Relaxed structures from a DFT study of C on S's site beside C on S's site in the same plane in free-standing monolayer 2H-MoS2

They can include metastable forms and reference structures, such as a clean host or a free molecule. Learned potentials proposed many of the starting structures, and made any amorphous part.

A slab (C2Mo81S160, charge -1, net moment 1 μB), relaxed in r2SCAN+rVV10:
243
Lattice="28.5506 0 0 -14.2753 24.7256 0 0 0 19" pbc="T T F"
S 0.029 1.81 7.774
S -1.59 4.614 7.775
S 25.329 1.802 7.942
S 1.611 4.593 7.925
S 3.223 1.811 7.959
S 6.371 1.825 8.048
S 22.171 1.814 8.029
S 4.773 4.58 8.027
S 23.768 4.565 7.978
S 3.181 7.338 8.027
S 22.199 7.329 8.043
S -3.179 7.365 7.977
S 0.008 7.381 7.959
S -1.586 10.111 8.03
S 1.594 10.1 8.048
S 14.274 21.055 8.043
S -12.659 23.785 7.977
S -9.484 23.791 8.029
S 9.485 23.788 8.029
S 12.665 23.796 7.979
S 9.529 1.829 8.092
S 12.692 1.83 8.11
S 15.855 1.829 8.107
S 19.016 1.825 8.082
S 7.939 4.579 8.08
S 11.106 4.579 8.107
S 14.274 4.578 8.112
S 17.441 4.577 8.097
S 20.606 4.574 8.058
S 6.35 7.329 8.075
S 9.52 7.327 8.104
S 12.689 7.326 8.115
S 15.858 7.326 8.11
S 19.028 7.325 8.086
S -4.763 10.092 8.053
S 4.763 10.081 8.08
S 7.933 10.075 8.104
S 11.103 10.073 8.116
S 14.274 10.073 8.117
S 17.445 10.074 8.106
S 20.616 10.077 8.083
S -6.347 12.828 8.091
S -3.175 12.839 8.079
S 0.003 12.842 8.078
S 3.176 12.832 8.092
S 6.346 12.823 8.107
S 9.517 12.82 8.115
S 12.688 12.82 8.117
S 15.86 12.82 8.113
S 19.032 12.822 8.104
S -7.93 15.569 8.102
S -4.757 15.575 8.099
S -1.584 15.58 8.099
S 1.588 15.577 8.104
S 4.759 15.571 8.11
S 7.93 15.567 8.112
S 11.101 15.566 8.11
S 14.274 15.565 8.106
S 17.448 15.566 8.104
S -9.512 18.31 8.091
S -6.338 18.313 8.099
S -3.168 18.318 8.106
S 0.001 18.319 8.111
S 3.17 18.315 8.111
S 6.339 18.311 8.107
S 9.512 18.31 8.097
S 12.685 18.31 8.086
S 15.862 18.31 8.085
S -11.089 21.049 8.053
S -7.913 21.053 8.077
S -4.748 21.058 8.099
S -1.582 21.062 8.111
S 1.583 21.061 8.112
S 4.748 21.056 8.102
S 7.917 21.051 8.082
S 11.092 21.053 8.058
S -6.324 23.802 8.078
S -3.163 23.807 8.104
S -0.001 23.808 8.111
S 3.161 23.804 8.102
S 6.322 23.797 8.074
Mo 1.556 2.725 9.438
Mo -1.545 2.769 9.401
Mo -0.034 5.481 9.437
Mo 3.179 0.001 9.543
Mo 25.37 0.009 9.538
Mo 0.005 0.061 9.463
Mo 23.796 2.737 9.537
Mo -3.118 5.469 9.463
Mo 3.147 5.48 9.546
Mo -1.582 8.248 9.542
Mo 9.518 -0.002 9.648
Mo 19.032 -0.002 9.643
Mo 4.752 2.74 9.566
Mo 7.926 2.743 9.631
Mo 20.623 2.743 9.613
Mo 6.331 5.488 9.616
Mo 19.043 5.49 9.637
Mo 22.226 5.483 9.579
Mo -4.746 8.237 9.576
Mo 1.576 8.24 9.566
Mo 4.746 8.234 9.617
Mo 20.631 8.235 9.626
Mo -6.339 10.985 9.633
Mo -3.169 10.991 9.61
Mo -0.001 10.993 9.609
Mo 3.167 10.987 9.631
Mo -4.756 13.737 9.646
Mo -1.586 13.739 9.641
Mo 1.585 13.738 9.648
Mo -11.102 19.239 9.632
Mo -7.929 19.232 9.646
Mo 11.104 19.242 9.637
Mo 14.275 19.244 9.626
Mo -12.687 21.991 9.577
Mo -9.514 21.981 9.61
Mo -6.342 21.977 9.642
Mo 6.342 21.977 9.643
Mo 9.515 21.983 9.613
Mo 12.689 22.001 9.579
Mo -7.928 24.723 9.609
Mo 7.926 24.723 9.601
Mo 12.689 -0.001 9.665
Mo 15.861 -0.001 9.664
Mo 11.101 2.746 9.66
Mo 14.275 2.746 9.666
Mo 17.449 2.746 9.652
Mo 9.51 5.492 9.654
Mo 12.688 5.493 9.668
Mo 15.865 5.493 9.663
Mo 7.922 8.237 9.651
Mo 11.1 8.24 9.669
Mo 14.276 8.24 9.671
Mo 17.453 8.239 9.657
Mo 6.339 10.985 9.654
Mo 9.513 10.987 9.669
Mo 12.688 10.989 9.673
Mo 15.864 10.988 9.668
Mo 19.039 10.986 9.654
Mo -7.928 13.736 9.655
Mo 4.756 13.735 9.66
Mo 7.929 13.736 9.668
Mo 11.102 13.738 9.671
Mo 14.276 13.739 9.668
Mo 17.449 13.737 9.663
Mo -9.516 16.486 9.655
Mo -6.343 16.484 9.657
Mo -3.171 16.485 9.659
Mo 0 16.485 9.662
Mo 3.172 16.484 9.665
Mo 6.344 16.484 9.666
Mo 9.517 16.487 9.663
Mo 12.689 16.49 9.657
Mo 15.861 16.49 9.654
Mo -4.757 19.231 9.659
Mo -1.585 19.231 9.666
Mo 1.586 19.231 9.669
Mo 4.757 19.231 9.664
Mo 7.93 19.233 9.652
Mo -3.171 21.978 9.662
Mo 0 21.978 9.669
Mo 3.171 21.977 9.662
C -0.017 1.868 10.383
C -1.563 4.545 10.378
S 25.46 1.879 11.036
S 1.483 4.519 11.044
S 3.097 1.842 11.073
S 22.242 1.839 11.14
S 4.705 4.56 11.132
S 23.881 4.561 11.086
S -3.128 7.262 11.081
S -0.029 7.257 11.073
S 3.129 7.289 11.132
S 22.246 7.304 11.148
S -1.583 10.042 11.143
S 14.276 21.109 11.148
S -9.543 23.829 11.143
S 9.541 23.838 11.141
S -12.723 23.88 11.082
S 12.718 23.895 11.086
S 6.309 1.831 11.159
S 9.5 1.831 11.202
S 12.685 1.832 11.22
S 15.869 1.833 11.217
S 19.054 1.835 11.192
S 7.902 4.572 11.189
S 11.092 4.576 11.216
S 14.279 4.578 11.222
S 17.467 4.578 11.206
S 20.662 4.574 11.166
S 6.315 7.309 11.184
S 9.501 7.319 11.213
S 12.687 7.324 11.225
S 15.872 7.323 11.219
S 19.058 7.318 11.195
S -4.738 10.045 11.163
S 1.568 10.043 11.159
S 4.738 10.052 11.189
S 7.917 10.063 11.213
S 11.098 10.07 11.226
S 14.279 10.072 11.226
S 17.459 10.069 11.215
S 20.638 10.058 11.193
S -6.336 12.808 11.2
S -3.167 12.805 11.19
S -0.004 12.804 11.189
S 3.163 12.806 11.202
S 6.337 12.812 11.216
S 9.513 12.82 11.225
S 12.69 12.824 11.226
S 15.866 12.823 11.222
S 19.041 12.817 11.213
S -7.93 15.568 11.211
S -4.758 15.562 11.21
S -1.587 15.56 11.21
S 1.584 15.561 11.215
S 4.757 15.564 11.22
S 7.932 15.571 11.222
S 11.106 15.578 11.219
S 14.277 15.58 11.215
S 17.448 15.576 11.213
S -9.523 18.329 11.2
S -6.349 18.319 11.21
S -3.175 18.314 11.218
S -0.001 18.313 11.222
S 3.174 18.315 11.222
S 6.349 18.321 11.217
S 9.525 18.332 11.206
S 12.695 18.34 11.195
S 15.859 18.34 11.192
S -11.117 21.095 11.163
S -7.943 21.074 11.187
S -4.766 21.066 11.21
S -1.589 21.063 11.222
S 1.588 21.064 11.223
S 4.766 21.068 11.213
S 7.944 21.079 11.192
S 11.12 21.101 11.166
S -6.361 23.815 11.189
S -3.18 23.811 11.215
S 0 23.811 11.222
S 3.181 23.813 11.213
S 6.361 23.819 11.186

A slab (C2Mo36S70, charge -2, net moment 2 μB), relaxed in rev-vdW-DF2:
108
Lattice="19.0201 0 0 -9.5101 16.4719 0 0 0 19" pbc="T T F"
S 0.023 1.82 7.796
S -1.584 4.599 7.798
S 3.202 1.817 7.99
S 12.663 1.819 8.038
S 15.817 1.811 7.959
S 1.604 4.587 7.958
S 4.761 4.576 8.044
S 14.246 4.568 7.996
S -3.172 7.345 7.998
S 3.174 7.326 8.044
S 12.676 7.322 8.049
S 0.005 7.355 7.99
S -1.583 10.086 8.04
S 9.509 12.807 8.049
S -7.906 15.543 7.999
S -4.736 15.549 8.038
S 4.738 15.547 8.039
S 7.909 15.544 7.998
S 6.352 1.826 8.055
S 9.507 1.826 8.069
S 7.925 4.573 8.073
S 11.087 4.57 8.059
S 6.339 7.321 8.073
S 9.507 7.319 8.074
S -4.753 10.075 8.051
S 1.587 10.079 8.055
S 4.753 10.067 8.073
S 7.921 10.065 8.075
S 11.095 10.066 8.066
S -6.331 12.808 8.051
S -3.163 12.816 8.058
S 0.002 12.818 8.065
S 3.165 12.811 8.069
S 6.331 12.808 8.059
S -1.579 15.555 8.065
S 1.578 15.552 8.065
Mo -1.541 2.77 9.427
Mo -0.002 0.074 9.507
Mo 1.534 2.717 9.489
Mo -3.11 5.453 9.505
Mo -0.051 5.461 9.491
Mo 3.173 0.002 9.577
Mo 9.51 -0.002 9.637
Mo 12.681 0 9.619
Mo 15.85 0.014 9.568
Mo 4.747 2.741 9.599
Mo 7.923 2.74 9.636
Mo 11.101 2.74 9.626
Mo 14.277 2.74 9.567
Mo 3.153 5.481 9.586
Mo 6.331 5.485 9.632
Mo 9.513 5.485 9.638
Mo 12.692 5.483 9.602
Mo -4.745 8.232 9.6
Mo -1.582 8.236 9.577
Mo 1.577 8.232 9.599
Mo 4.746 8.232 9.633
Mo 7.923 8.235 9.643
Mo 11.101 8.234 9.63
Mo -6.334 10.984 9.626
Mo -3.166 10.983 9.62
Mo -0.002 10.982 9.624
Mo 3.165 10.981 9.636
Mo 6.337 10.987 9.638
Mo 9.511 10.987 9.631
Mo -7.923 13.736 9.599
Mo -4.752 13.73 9.62
Mo -1.584 13.727 9.633
Mo 1.583 13.728 9.637
Mo 4.754 13.734 9.627
Mo 7.925 13.74 9.602
Mo -3.17 16.47 9.623
C -0.022 1.863 10.478
C -1.569 4.54 10.477
S 3.096 1.841 11.125
S 15.942 1.884 11.105
S 1.488 4.52 11.098
S 14.345 4.567 11.128
S -3.135 7.256 11.129
S -0.027 7.251 11.127
S -7.963 15.619 11.129
S 7.958 15.63 11.128
S 6.316 1.829 11.189
S 9.516 1.831 11.201
S 12.719 1.839 11.174
S 4.715 4.562 11.174
S 7.919 4.571 11.202
S 11.123 4.572 11.191
S 3.138 7.293 11.174
S 6.328 7.314 11.203
S 9.518 7.318 11.203
S 12.707 7.307 11.176
S -1.586 10.041 11.176
S 1.572 10.046 11.19
S -4.743 10.051 11.185
S 4.748 10.063 11.203
S 7.927 10.074 11.204
S 11.102 10.07 11.196
S -6.346 12.828 11.184
S -3.174 12.81 11.193
S -0.002 12.806 11.2
S 3.173 12.816 11.201
S 6.351 12.837 11.192
S 9.512 12.841 11.177
S -4.777 15.569 11.176
S -1.591 15.558 11.2
S 1.594 15.562 11.2
S 4.782 15.586 11.175

A slab (C2Mo81S160, charge -2, net moment 2 μB), relaxed in r2SCAN+rVV10:
243
Lattice="28.5506 0 0 -14.2753 24.7256 0 0 0 19" pbc="T T F"
S 0.025 1.817 7.765
S -1.587 4.606 7.767
S 25.342 1.81 7.927
S 1.607 4.592 7.927
S 3.211 1.815 7.966
S 22.182 1.817 8.029
S 4.769 4.58 8.033
S 23.768 4.572 7.971
S 3.178 7.335 8.034
S 22.199 7.33 8.044
S -3.176 7.357 7.977
S 0.005 7.368 7.967
S -1.585 10.105 8.037
S 14.275 21.054 8.044
S -12.665 23.79 7.977
S -9.488 23.795 8.035
S 9.493 23.796 8.029
S 12.671 23.793 7.974
S 6.365 1.825 8.056
S 9.526 1.828 8.102
S 12.691 1.828 8.12
S 15.856 1.827 8.116
S 19.021 1.823 8.088
S 7.936 4.577 8.09
S 11.105 4.577 8.117
S 14.273 4.576 8.122
S 17.442 4.574 8.104
S 20.607 4.571 8.058
S 6.347 7.328 8.084
S 9.517 7.325 8.115
S 12.688 7.324 8.125
S 15.858 7.324 8.118
S 19.029 7.323 8.091
S -4.76 10.09 8.056
S 1.59 10.095 8.056
S 4.759 10.08 8.09
S 7.93 10.074 8.115
S 11.101 10.072 8.127
S 14.273 10.072 8.126
S 17.446 10.073 8.113
S 20.618 10.078 8.089
S -6.344 12.828 8.097
S -3.17 12.84 8.084
S 0.003 12.841 8.087
S 3.174 12.831 8.102
S 6.344 12.824 8.117
S 9.515 12.82 8.125
S 12.687 12.82 8.126
S 15.86 12.82 8.121
S 19.034 12.823 8.11
S -7.928 15.57 8.109
S -4.755 15.576 8.108
S -1.584 15.58 8.109
S 1.587 15.577 8.114
S 4.757 15.571 8.12
S 7.927 15.568 8.122
S 11.099 15.567 8.118
S 14.274 15.567 8.113
S 17.449 15.567 8.11
S -9.51 18.312 8.097
S -6.336 18.314 8.108
S -3.167 18.318 8.116
S 0.001 18.319 8.122
S 3.169 18.316 8.122
S 6.338 18.313 8.116
S 9.51 18.313 8.104
S 12.684 18.312 8.092
S 15.864 18.311 8.088
S -11.089 21.053 8.057
S -7.915 21.053 8.086
S -4.747 21.059 8.109
S -1.582 21.062 8.122
S 1.583 21.061 8.122
S 4.748 21.057 8.111
S 7.917 21.055 8.088
S 11.09 21.056 8.059
S -6.326 23.802 8.087
S -3.164 23.806 8.114
S -0.001 23.806 8.122
S 3.163 23.804 8.111
S 6.326 23.799 8.08
Mo 1.534 2.719 9.443
Mo -1.543 2.771 9.375
Mo -0.051 5.464 9.445
Mo 3.173 0.003 9.546
Mo 25.381 0.019 9.533
Mo -0.002 0.072 9.463
Mo 23.81 2.742 9.532
Mo -3.113 5.457 9.461
Mo -1.583 8.24 9.547
Mo 19.035 -0.002 9.649
Mo 22.209 0.001 9.603
Mo 4.746 2.741 9.573
Mo 7.923 2.741 9.639
Mo 20.631 2.742 9.615
Mo 3.148 5.48 9.554
Mo 6.327 5.486 9.625
Mo 19.046 5.487 9.641
Mo 22.225 5.484 9.578
Mo -4.744 8.234 9.579
Mo 1.574 8.235 9.573
Mo 4.743 8.232 9.625
Mo 20.632 8.235 9.629
Mo -6.333 10.985 9.636
Mo -3.168 10.989 9.616
Mo -0.003 10.99 9.616
Mo 3.163 10.985 9.64
Mo -11.103 19.241 9.638
Mo 11.103 19.245 9.641
Mo 14.276 19.245 9.629
Mo -12.689 21.993 9.578
Mo -9.515 21.983 9.616
Mo -6.342 21.978 9.65
Mo 6.343 21.981 9.65
Mo 9.518 21.991 9.616
Mo 12.69 21.999 9.578
Mo -7.932 24.723 9.616
Mo 12.689 -0.002 9.676
Mo 15.862 -0.002 9.673
Mo 11.1 2.744 9.67
Mo 14.276 2.744 9.676
Mo 17.452 2.743 9.659
Mo 9.508 5.489 9.663
Mo 12.687 5.491 9.678
Mo 15.866 5.49 9.671
Mo 7.92 8.236 9.661
Mo 11.098 8.238 9.678
Mo 14.277 8.239 9.679
Mo 17.455 8.237 9.663
Mo 6.335 10.985 9.663
Mo 9.511 10.987 9.678
Mo 12.688 10.988 9.682
Mo 15.865 10.988 9.676
Mo 19.041 10.986 9.66
Mo -7.926 13.736 9.662
Mo -4.755 13.738 9.653
Mo -1.585 13.739 9.65
Mo 1.583 13.738 9.658
Mo 4.754 13.736 9.67
Mo 7.927 13.737 9.678
Mo 11.101 13.739 9.679
Mo 14.276 13.74 9.676
Mo 17.451 13.738 9.67
Mo -9.515 16.488 9.662
Mo -6.342 16.485 9.665
Mo -3.171 16.486 9.668
Mo 0 16.486 9.672
Mo 3.17 16.485 9.676
Mo 6.342 16.486 9.676
Mo 9.516 16.49 9.671
Mo 12.689 16.492 9.663
Mo 15.863 16.491 9.66
Mo -7.928 19.234 9.653
Mo -4.756 19.232 9.668
Mo -1.585 19.232 9.677
Mo 1.585 19.232 9.679
Mo 4.757 19.232 9.673
Mo 7.929 19.237 9.659
Mo -3.171 21.977 9.672
Mo 0 21.977 9.679
Mo 3.171 21.978 9.672
Mo -4.759 24.723 9.658
C -0.025 1.868 10.432
C -1.569 4.539 10.431
S 1.476 4.515 11.045
S 3.084 1.844 11.079
S 22.261 1.845 11.14
S 25.483 1.893 11.054
S 4.699 4.559 11.14
S 23.887 4.567 11.081
S -3.13 7.248 11.086
S -0.033 7.244 11.08
S 3.125 7.285 11.14
S 22.249 7.3 11.149
S -1.585 10.033 11.148
S 14.275 21.111 11.149
S -9.551 23.831 11.149
S -12.734 23.885 11.086
S 9.556 23.851 11.141
S 12.727 23.897 11.082
S 6.301 1.831 11.166
S 9.497 1.829 11.212
S 12.685 1.83 11.23
S 15.872 1.832 11.225
S 19.063 1.835 11.197
S 7.898 4.569 11.197
S 11.091 4.574 11.226
S 14.28 4.576 11.23
S 17.471 4.575 11.212
S 20.669 4.572 11.168
S 6.311 7.307 11.192
S 9.499 7.317 11.223
S 12.687 7.322 11.234
S 15.874 7.321 11.226
S 19.062 7.316 11.199
S -4.735 10.039 11.167
S 1.563 10.036 11.167
S 4.734 10.05 11.198
S 7.914 10.062 11.223
S 11.097 10.07 11.235
S 14.28 10.072 11.234
S 17.462 10.067 11.221
S 20.644 10.058 11.197
S -6.334 12.807 11.206
S -3.168 12.801 11.194
S -0.006 12.801 11.198
S 3.16 12.804 11.212
S 6.334 12.812 11.226
S 9.512 12.821 11.234
S 12.69 12.825 11.234
S 15.867 12.824 11.229
S 19.043 12.817 11.219
S -7.929 15.569 11.218
S -4.757 15.562 11.218
S -1.587 15.559 11.22
S 1.583 15.56 11.225
S 4.755 15.565 11.23
S 7.931 15.573 11.23
S 11.105 15.581 11.226
S 14.277 15.584 11.221
S 17.449 15.578 11.219
S -9.523 18.332 11.206
S -6.349 18.319 11.218
S -3.175 18.314 11.228
S -0.001 18.313 11.233
S 3.174 18.316 11.233
S 6.35 18.324 11.225
S 9.526 18.337 11.212
S 12.694 18.345 11.199
S 15.857 18.342 11.197
S -11.12 21.1 11.167
S -7.944 21.077 11.196
S -4.767 21.066 11.22
S -1.589 21.063 11.233
S 1.589 21.064 11.234
S 4.768 21.071 11.221
S 7.948 21.086 11.197
S 11.122 21.108 11.169
S -6.365 23.815 11.197
S -3.181 23.811 11.225
S 0.002 23.811 11.233
S 3.184 23.814 11.221
S 6.369 23.824 11.19
